Relaxed structures: Fm-3m K2O(111) on Fm-3m NaCl(100)

7 cells of K2O(111) on 8 of NaCl(100), with [1-21] along [011]; the film is strained by +1.2% and +0.2% in the plane and −0.6% along its normal. The learned potential PET-MAD placed the film on the substrate, for up to three pairs of terminations. DFT then relaxed up to 6 Å on each side of the interface, with the rest of the substrate held and the rest of the film rigid, and the same atoms of each slab alone.

The interface (56 Cl, 70 K, 56 Na and 35 O atoms), relaxed in r2SCAN+rVV10:
217
Lattice="-7.8509 0 0 -3.9255 -15.7018 0 0 0 50.4" pbc="T T F"
Cl -9.811 -13.742 7.083
Cl -5.885 -13.742 7.083
Cl -9.811 -9.816 7.083
Cl -5.885 -9.816 7.083
Cl -5.885 -5.891 7.083
Cl -1.96 -5.891 7.083
Cl -5.885 -1.965 7.083
Cl -1.96 -1.965 7.083
Na -7.848 -11.777 7.189
Na -3.922 -11.777 7.189
Na -7.848 -7.852 7.189
Na -3.922 -7.852 7.189
Na -7.848 -3.926 7.189
Na -3.922 -3.926 7.189
Na -7.848 -0.001 7.189
Na -3.922 -0.001 7.189
Na -9.803 -13.734 9.897
Na -5.877 -13.734 9.897
Cl -7.848 -11.777 9.928
Cl -3.923 -11.777 9.928
Na -9.803 -9.809 9.897
Na -5.877 -9.809 9.897
Cl -7.848 -7.851 9.928
Cl -3.923 -7.851 9.928
Na -5.877 -5.883 9.897
Na -1.952 -5.883 9.897
Cl -7.848 -3.926 9.928
Cl -3.923 -3.926 9.928
Na -5.877 -1.958 9.897
Na -1.952 -1.958 9.897
Cl -7.848 -0.001 9.928
Cl -3.923 -0.001 9.928
Cl -9.814 -13.739 12.695
Cl -5.888 -13.739 12.695
Na -7.851 -11.776 12.695
Na -3.926 -11.776 12.695
Cl -9.814 -9.814 12.695
Cl -5.888 -9.814 12.695
Na -7.851 -7.851 12.695
Na -3.926 -7.851 12.695
Cl -5.888 -5.888 12.695
Cl -1.963 -5.888 12.695
Na -7.851 -3.925 12.695
Na -3.925 -3.925 12.695
Cl -5.888 -1.963 12.695
Cl -1.963 -1.963 12.695
Na -3.926 0 12.695
Na 0 0 12.695
Na -9.814 -13.739 15.471
Na -5.888 -13.739 15.471
Cl -7.851 -11.776 15.471
Cl -3.926 -11.776 15.471
Na -9.814 -9.814 15.471
Na -5.888 -9.814 15.471
Cl -7.851 -7.851 15.471
Cl -3.926 -7.851 15.471
Na -5.888 -5.888 15.471
Na -1.963 -5.888 15.471
Cl -7.851 -3.925 15.471
Cl -3.925 -3.925 15.471
Na -5.888 -1.963 15.471
Na -1.963 -1.963 15.471
Cl -3.925 0 15.471
Cl 0 0 15.471
Cl -9.814 -13.739 18.247
Cl -5.888 -13.739 18.247
Na -7.851 -11.776 18.247
Na -3.926 -11.776 18.247
Cl -9.814 -9.814 18.247
Cl -5.888 -9.814 18.247
Na -7.851 -7.851 18.247
Na -3.926 -7.851 18.247
Cl -5.888 -5.888 18.247
Cl -1.963 -5.888 18.247
Na -7.851 -3.925 18.247
Na -3.925 -3.925 18.247
Cl -5.888 -1.963 18.247
Cl -1.963 -1.963 18.247
Na -3.926 0 18.247
Na 0 0 18.247
Na -9.813 -13.741 21.019
Na -5.882 -13.748 21.011
Cl -7.845 -11.795 21.039
Cl -3.927 -11.758 21.028
Na -9.78 -9.766 21.032
Cl -7.846 -7.869 21.027
Cl -3.937 -7.826 21.019
Cl -3.938 -3.957 21.019
Cl -7.844 -3.918 21.029
Na -1.925 -2.02 21.03
Cl -3.929 -0.029 21.024
Cl -11.768 -15.696 21.052
Na -5.922 -9.767 21.069
Na -1.874 -5.893 21.073
Na -5.924 -2.019 21.08
Na -5.984 -5.894 21.165
Na -3.885 -3.988 23.649
Na -7.83 -11.791 23.74
Na -3.916 -11.737 23.708
Na -3.89 -7.8 23.652
Na -3.903 -0.064 23.691
Na -7.833 -0.018 23.772
Cl -5.882 -13.759 23.851
Cl -9.807 -13.741 23.878
Cl -9.822 -9.829 23.859
Cl -1.927 -5.903 23.902
Cl -1.959 -1.98 23.85
Cl -5.877 -9.832 23.979
Cl -5.867 -1.966 24.023
Cl -5.846 -5.903 24.194
Na -7.927 -8.014 24.996
Na -7.932 -3.885 24.988
K -5.246 -8.298 26.735
K -5.25 -3.718 26.727
K -9.382 -14.928 26.797
K -5.452 -12.798 26.815
K -9.45 -10.6 26.812
K -1.605 -1.406 26.833
K -1.704 -5.988 26.891
O -8.016 -8.221 27.326
O -8.019 -3.765 27.327
O -4.128 -14.99 27.805
O -8.053 -12.721 27.819
O -4.106 -10.504 27.854
O -4.1 -6.008 27.913
O -4.11 -1.512 27.873
K -6.714 -6.001 28.382
K -6.738 -10.471 28.52
K -6.736 -1.543 28.517
K -6.778 -14.951 28.691
K -10.691 -12.764 28.682
K -2.8 -8.29 28.664
K -2.81 -3.719 28.675
K -8.024 -8.223 30.389
K -8.026 -3.788 30.392
K -4.135 -15.02 30.462
K -8.062 -12.696 30.47
K -4.158 -10.509 30.483
K -4.165 -6.01 30.491
K -4.163 -1.507 30.494
O -6.773 -10.433 31.331
O -2.787 -8.26 31.349
O -6.794 -6.007 31.297
O -6.776 -1.581 31.334
O -6.763 -14.962 31.391
O -10.689 -12.756 31.389
O -2.788 -3.758 31.354
K -9.375 -14.98 32.244
K -5.45 -12.737 32.244
K -9.375 -10.494 32.244
K -5.45 -8.251 32.244
K -1.524 -6.008 32.244
K -5.45 -3.765 32.244
K -1.524 -1.522 32.244
K -6.758 -14.98 34.061
K -10.684 -12.737 34.061
K -6.758 -10.494 34.061
K -2.833 -8.251 34.061
K -6.758 -6.008 34.061
K -2.833 -3.765 34.061
K -6.758 -1.522 34.061
O -9.375 -14.98 34.969
O -5.45 -12.737 34.969
O -9.375 -10.494 34.969
O -5.45 -8.251 34.969
O -1.524 -6.008 34.969
O -5.45 -3.765 34.969
O -1.524 -1.522 34.969
K -4.141 -14.98 35.878
K -8.067 -12.737 35.878
K -4.141 -10.494 35.878
K -8.067 -8.251 35.878
K -4.141 -6.008 35.878
K -8.067 -3.765 35.878
K -4.141 -1.522 35.878
K -9.375 -14.98 37.695
K -5.45 -12.737 37.695
K -9.375 -10.494 37.695
K -5.45 -8.251 37.695
K -1.524 -6.008 37.695
K -5.45 -3.765 37.695
K -1.524 -1.522 37.695
O -4.143 -14.983 38.583
O -8.069 -12.74 38.583
O -4.143 -10.496 38.583
O -8.069 -8.253 38.583
O -4.143 -6.01 38.583
O -8.069 -3.767 38.583
O -4.143 -1.524 38.583
K -6.768 -14.981 39.484
K -10.694 -12.738 39.484
K -6.768 -10.495 39.484
K -2.843 -8.252 39.484
K -6.768 -6.009 39.484
K -2.843 -3.766 39.484
K -6.768 -1.523 39.484
K -4.16 -14.979 41.302
K -8.085 -12.736 41.302
K -4.16 -10.492 41.302
K -8.085 -8.249 41.302
K -4.16 -6.006 41.302
K -8.085 -3.763 41.302
K -4.16 -1.52 41.302
O -6.78 -14.981 42.196
O -10.706 -12.738 42.196
O -6.78 -10.495 42.196
O -2.855 -8.252 42.196
O -6.78 -6.008 42.196
O -2.855 -3.765 42.196
O -6.78 -1.522 42.196
K -9.404 -14.981 43.231
K -5.478 -12.738 43.231
K -9.404 -10.494 43.231
K -5.478 -8.251 43.231
K -1.553 -6.008 43.231
K -5.478 -3.765 43.231
K -1.553 -1.522 43.231

The strained slab of Fm-3m K2O(111) alone (70 K and 35 O atoms), relaxed in r2SCAN+rVV10:
105
Lattice="-7.8509 0 0 -3.9255 -15.7018 0 0 0 30.24" pbc="T T F"
K -9.348 -14.995 6.901
K -5.422 -12.752 6.901
K -9.348 -10.509 6.901
K -5.422 -8.265 6.901
K -9.348 -6.022 6.901
K -5.422 -3.779 6.901
K -1.497 -1.536 6.901
O -4.125 -14.993 7.879
O -8.05 -12.75 7.879
O -4.125 -10.507 7.879
O -8.05 -8.264 7.879
O -4.125 -6.021 7.879
O -8.05 -3.777 7.879
O -4.125 -1.534 7.879
K -6.74 -14.994 8.772
K -10.665 -12.751 8.772
K -6.74 -10.508 8.772
K -2.814 -8.265 8.772
K -6.74 -6.021 8.772
K -2.814 -3.778 8.772
K -6.74 -1.535 8.772
K -4.135 -14.992 10.593
K -8.06 -12.749 10.593
K -4.135 -10.506 10.593
K -8.06 -8.263 10.593
K -4.135 -6.019 10.593
K -8.06 -3.776 10.593
K -4.135 -1.533 10.593
O -6.753 -14.991 11.491
O -10.678 -12.748 11.491
O -6.753 -10.505 11.491
O -2.827 -8.262 11.491
O -6.753 -6.019 11.491
O -2.827 -3.775 11.491
O -6.753 -1.532 11.491
K -9.372 -14.99 12.395
K -5.447 -12.747 12.395
K -9.372 -10.504 12.395
K -5.447 -8.261 12.395
K -1.521 -6.018 12.395
K -5.447 -3.774 12.395
K -1.521 -1.531 12.395
K -6.755 -14.99 14.212
K -10.681 -12.747 14.212
K -6.755 -10.504 14.212
K -2.83 -8.261 14.212
K -6.755 -6.018 14.212
K -2.83 -3.774 14.212
K -6.755 -1.531 14.212
O -9.372 -14.99 15.12
O -5.447 -12.747 15.12
O -9.372 -10.504 15.12
O -5.447 -8.261 15.12
O -1.521 -6.018 15.12
O -5.447 -3.774 15.12
O -1.521 -1.531 15.12
K -4.138 -14.99 16.029
K -8.064 -12.747 16.029
K -4.138 -10.504 16.029
K -8.064 -8.261 16.029
K -4.138 -6.018 16.029
K -8.064 -3.774 16.029
K -4.138 -1.531 16.029
K -9.372 -14.99 17.846
K -5.447 -12.747 17.846
K -9.372 -10.504 17.846
K -5.447 -8.261 17.846
K -1.521 -6.018 17.846
K -5.447 -3.774 17.846
K -1.521 -1.531 17.846
O -4.14 -14.992 18.734
O -8.065 -12.749 18.734
O -4.14 -10.506 18.734
O -8.065 -8.263 18.734
O -4.14 -6.02 18.734
O -8.065 -3.777 18.734
O -4.14 -1.534 18.734
K -6.765 -14.991 19.635
K -10.691 -12.748 19.635
K -6.765 -10.505 19.635
K -2.84 -8.262 19.635
K -6.765 -6.018 19.635
K -2.84 -3.775 19.635
K -6.765 -1.532 19.635
K -4.157 -14.988 21.453
K -8.082 -12.745 21.453
K -4.157 -10.502 21.453
K -8.082 -8.259 21.453
K -4.157 -6.016 21.453
K -8.082 -3.773 21.453
K -4.157 -1.53 21.453
O -6.777 -14.991 22.347
O -10.703 -12.747 22.347
O -6.777 -10.504 22.347
O -2.852 -8.261 22.347
O -6.777 -6.018 22.347
O -2.852 -3.775 22.347
O -6.777 -1.532 22.347
K -9.401 -14.99 23.382
K -5.475 -12.747 23.382
K -9.401 -10.504 23.382
K -5.475 -8.261 23.382
K -1.55 -6.018 23.382
K -5.475 -3.775 23.382
K -1.55 -1.532 23.382
